Relaxed structures from a DFT study of these cases:
- interstitial F in Ti (P63/mmc)
- a neutral Ti vacancy in Ti (P63/mmc)
- F trapped at a vacancy in Ti (P63/mmc)
- F migration by the interstitial mechanism in Ti (P63/mmc)

They can include metastable forms, forms that only their symmetry keeps from distorting, and reference structures, such as a clean host or a free molecule. Many lattices were held, and may come from another functional. Learned potentials proposed many of the starting structures, and made any amorphous part.

A supercell (1 F and 96 Ti atoms), relaxed in r2SCAN:
97
Lattice="11.7438 0 0 -5.8719 10.1705 0 0 0 13.9178" pbc="T T T"
Ti -0.021 1.707 1.142
Ti 5.89 1.706 1.141
Ti 2.935 1.764 1.076
Ti 1.473 4.244 1.145
Ti 4.395 4.244 1.147
Ti -2.937 6.76 1.141
Ti 0.006 6.784 1.145
Ti 5.862 6.785 1.147
Ti -4.464 9.291 1.076
Ti -1.413 9.291 1.073
Ti 1.468 9.316 1.145
Ti 4.401 9.315 1.144
Ti 8.806 1.69 1.159
Ti -1.465 4.242 1.158
Ti 7.333 4.242 1.158
Ti 2.934 6.781 1.162
F 2.936 0 2.32
Ti 7.342 0.855 3.494
Ti 10.276 0.854 3.493
Ti -0.007 3.387 3.493
Ti 2.937 3.412 3.498
Ti 5.882 3.386 3.492
Ti 8.809 3.389 3.478
Ti -1.474 5.927 3.494
Ti 1.464 5.929 3.48
Ti 4.412 5.928 3.481
Ti 7.348 5.926 3.492
Ti 0.02 8.464 3.496
Ti 2.937 8.481 3.48
Ti 5.853 8.464 3.498
Ti 1.412 0.881 3.566
Ti 4.463 0.881 3.563
Ti -2.936 8.408 3.563
Ti -0.02 1.706 5.826
Ti 2.935 1.71 5.792
Ti 5.891 1.707 5.826
Ti 8.807 1.697 5.807
Ti -1.47 4.237 5.807
Ti 1.464 4.24 5.804
Ti 4.407 4.239 5.803
Ti 7.34 4.238 5.807
Ti -2.936 6.757 5.826
Ti -0.001 6.777 5.803
Ti 2.936 6.781 5.792
Ti 5.873 6.777 5.803
Ti -4.417 9.316 5.791
Ti -1.457 9.316 5.789
Ti 1.47 9.325 5.803
Ti 4.399 9.325 5.804
Ti 1.473 0.846 8.131
Ti 4.402 0.845 8.129
Ti 7.347 0.845 8.127
Ti 10.272 0.846 8.128
Ti 0 3.395 8.127
Ti 2.937 3.386 8.12
Ti 5.874 3.395 8.128
Ti 8.808 3.39 8.114
Ti -1.462 5.928 8.128
Ti 1.474 5.936 8.118
Ti 4.399 5.936 8.118
Ti 7.337 5.929 8.127
Ti -2.935 8.479 8.129
Ti -0.004 8.478 8.119
Ti 2.936 8.469 8.119
Ti 5.877 8.477 8.12
Ti 0.003 1.694 10.438
Ti 2.935 1.692 10.428
Ti 5.868 1.694 10.437
Ti 8.808 1.702 10.437
Ti -1.474 4.235 10.437
Ti 1.462 4.243 10.429
Ti 4.408 4.242 10.429
Ti 7.345 4.235 10.438
Ti -2.937 6.786 10.436
Ti 0.001 6.776 10.428
Ti 2.936 6.78 10.443
Ti 5.87 6.776 10.428
Ti -4.401 9.326 10.428
Ti -1.473 9.326 10.427
Ti 1.472 9.325 10.428
Ti 4.397 9.326 10.429
Ti 2.936 3.413 12.731
Ti 1.47 5.934 12.75
Ti 4.404 5.933 12.75
Ti 0.019 8.464 12.73
Ti 2.936 8.473 12.749
Ti 5.853 8.464 12.731
Ti 7.344 0.845 12.753
Ti 10.273 0.846 12.753
Ti 1.457 0.855 12.768
Ti 4.417 0.855 12.767
Ti 0.001 3.394 12.753
Ti 5.871 3.394 12.753
Ti 8.808 3.39 12.764
Ti -1.465 5.931 12.752
Ti 7.337 5.932 12.753
Ti -2.936 8.461 12.767

A supercell (1 F and 95 Ti atoms), relaxed in r2SCAN:
96
Lattice="11.7438 0 0 -5.8719 10.1705 0 0 0 13.9178" pbc="T T T"
F 1.402 2.504 0.026
Ti 2.976 1.701 1.242
Ti 5.869 1.68 1.175
Ti 8.82 1.756 1.154
Ti -1.54 4.237 1.19
Ti 4.392 4.233 1.184
Ti 7.335 4.224 1.159
Ti 1.492 4.272 1.239
Ti -2.929 6.785 1.158
Ti 0.004 6.757 1.182
Ti 2.92 6.79 1.174
Ti 5.856 6.786 1.159
Ti -4.437 9.263 1.191
Ti -1.485 9.34 1.179
Ti 1.504 9.345 1.156
Ti 4.464 9.306 1.153
Ti 1.494 0.835 3.448
Ti 10.312 0.865 3.409
Ti 0.006 3.412 3.448
Ti 4.431 0.844 3.51
Ti 7.375 0.856 3.477
Ti 2.932 3.387 3.502
Ti 5.879 3.394 3.479
Ti 8.814 3.398 3.51
Ti -1.461 5.942 3.487
Ti 4.411 5.935 3.478
Ti 7.345 5.935 3.461
Ti 1.481 5.951 3.511
Ti -2.917 8.471 3.487
Ti 0.025 8.487 3.463
Ti 2.963 8.496 3.477
Ti 5.884 8.475 3.508
Ti 0.001 1.695 5.688
Ti 2.93 1.692 5.819
Ti 5.891 1.703 5.804
Ti 8.833 1.682 5.793
Ti -1.445 4.242 5.808
Ti 1.461 4.234 5.82
Ti 4.397 4.235 5.803
Ti 7.337 4.247 5.797
Ti -2.945 6.773 5.8
Ti -0.003 6.799 5.807
Ti 2.951 6.793 5.805
Ti 5.877 6.775 5.797
Ti -4.388 9.336 5.807
Ti -1.454 9.311 5.806
Ti 1.461 9.319 5.791
Ti 4.406 9.351 5.792
Ti 4.396 0.843 8.12
Ti 7.344 0.834 8.115
Ti 1.447 0.855 8.1
Ti 10.302 0.861 8.099
Ti 0.002 3.36 8.104
Ti 2.936 3.388 8.127
Ti 5.872 3.388 8.111
Ti 8.79 3.393 8.11
Ti -1.459 5.937 8.117
Ti 1.463 5.927 8.12
Ti 4.403 5.932 8.111
Ti 7.338 5.929 8.119
Ti -2.925 8.473 8.115
Ti 0.01 8.479 8.124
Ti 2.929 8.484 8.116
Ti 5.868 8.458 8.108
Ti 5.867 1.696 10.437
Ti 8.802 1.686 10.422
Ti -1.481 4.237 10.42
Ti 4.401 4.237 10.428
Ti 7.323 4.236 10.434
Ti -2.953 6.77 10.436
Ti -0.01 6.796 10.445
Ti 2.933 6.778 10.437
Ti 5.861 6.769 10.434
Ti -4.411 9.313 10.42
Ti -1.461 9.308 10.444
Ti 4.395 9.325 10.423
Ti -0.006 1.694 10.498
Ti 2.921 1.665 10.462
Ti 1.434 4.249 10.462
Ti 1.455 9.318 10.46
Ti 1.429 0.763 12.734
Ti 4.404 0.832 12.748
Ti 10.234 0.824 12.732
Ti -0.089 3.398 12.732
Ti 2.948 3.394 12.695
Ti 5.845 3.393 12.75
Ti 8.791 3.393 12.727
Ti -1.48 5.918 12.747
Ti 1.458 5.938 12.75
Ti -2.953 8.47 12.746
Ti 5.869 8.457 12.73
Ti 7.335 0.859 12.761
Ti 4.394 5.904 12.751
Ti 7.326 5.923 12.761
Ti -0.009 8.467 12.788
Ti 2.947 8.463 12.761

A supercell (1 F and 95 Ti atoms), relaxed in r2SCAN:
96
Lattice="11.7438 0 0 -5.8719 10.1705 0 0 0 13.9178" pbc="T T T"
Ti 2.978 1.745 1.16
Ti 5.871 1.699 1.159
Ti 8.763 1.746 1.159
F 0.001 3.112 1.162
Ti 4.442 4.236 1.159
Ti 7.299 4.239 1.159
Ti -1.621 4.298 1.16
Ti 1.616 4.301 1.158
Ti -2.946 6.833 1.159
Ti -0.004 6.762 1.159
Ti 2.939 6.834 1.159
Ti 5.871 6.837 1.159
Ti -4.452 9.339 1.159
Ti 4.443 9.332 1.159
Ti -1.495 9.356 1.159
Ti 1.491 9.354 1.159
Ti 0.003 3.37 3.424
Ti 1.491 0.819 3.482
Ti 10.259 0.819 3.476
Ti 4.412 0.852 3.483
Ti 7.335 0.851 3.484
Ti 2.946 3.399 3.506
Ti 5.873 3.388 3.495
Ti 8.798 3.397 3.506
Ti -1.468 5.924 3.481
Ti 1.47 5.924 3.481
Ti 4.406 5.929 3.458
Ti 7.339 5.927 3.461
Ti -2.949 8.479 3.48
Ti 0.003 8.468 3.452
Ti 2.954 8.481 3.481
Ti 5.874 8.488 3.504
Ti -0.003 1.69 5.702
Ti 2.935 1.683 5.804
Ti 5.872 1.698 5.805
Ti 8.809 1.681 5.802
Ti -1.438 4.219 5.784
Ti 1.435 4.219 5.786
Ti 4.401 4.246 5.803
Ti 7.341 4.246 5.803
Ti -2.943 6.769 5.796
Ti -0.001 6.795 5.8
Ti 2.941 6.769 5.795
Ti 5.87 6.773 5.789
Ti -4.398 9.326 5.811
Ti -1.458 9.313 5.786
Ti 1.456 9.313 5.789
Ti 4.398 9.329 5.811
Ti 4.399 0.834 8.118
Ti 7.348 0.835 8.119
Ti 1.443 0.861 8.118
Ti 10.299 0.861 8.118
Ti 0.001 3.358 8.118
Ti 2.94 3.395 8.118
Ti 5.872 3.389 8.118
Ti 8.805 3.393 8.118
Ti -1.462 5.918 8.118
Ti 1.465 5.918 8.118
Ti 4.41 5.937 8.118
Ti 7.336 5.938 8.118
Ti -2.918 8.472 8.118
Ti 0.001 8.477 8.118
Ti 2.922 8.471 8.118
Ti 5.873 8.457 8.118
Ti 2.934 1.682 10.432
Ti 5.871 1.698 10.432
Ti 8.809 1.681 10.434
Ti 4.401 4.247 10.433
Ti 7.34 4.246 10.433
Ti -2.943 6.77 10.441
Ti -0.002 6.796 10.436
Ti 2.941 6.77 10.441
Ti 5.87 6.773 10.447
Ti -4.399 9.327 10.425
Ti -1.458 9.313 10.449
Ti 1.456 9.313 10.448
Ti 4.398 9.329 10.425
Ti -0.002 1.69 10.534
Ti -1.438 4.22 10.451
Ti 1.435 4.219 10.451
Ti 2.947 3.399 12.731
Ti 5.873 3.388 12.741
Ti 8.798 3.398 12.73
Ti 5.874 8.488 12.732
Ti 1.491 0.82 12.755
Ti 10.259 0.819 12.76
Ti 4.412 0.852 12.753
Ti 7.335 0.851 12.752
Ti 0 3.372 12.81
Ti -1.468 5.924 12.755
Ti 1.47 5.926 12.755
Ti 4.406 5.929 12.778
Ti 7.339 5.928 12.775
Ti -2.949 8.48 12.756
Ti 0.002 8.468 12.784
Ti 2.954 8.481 12.755
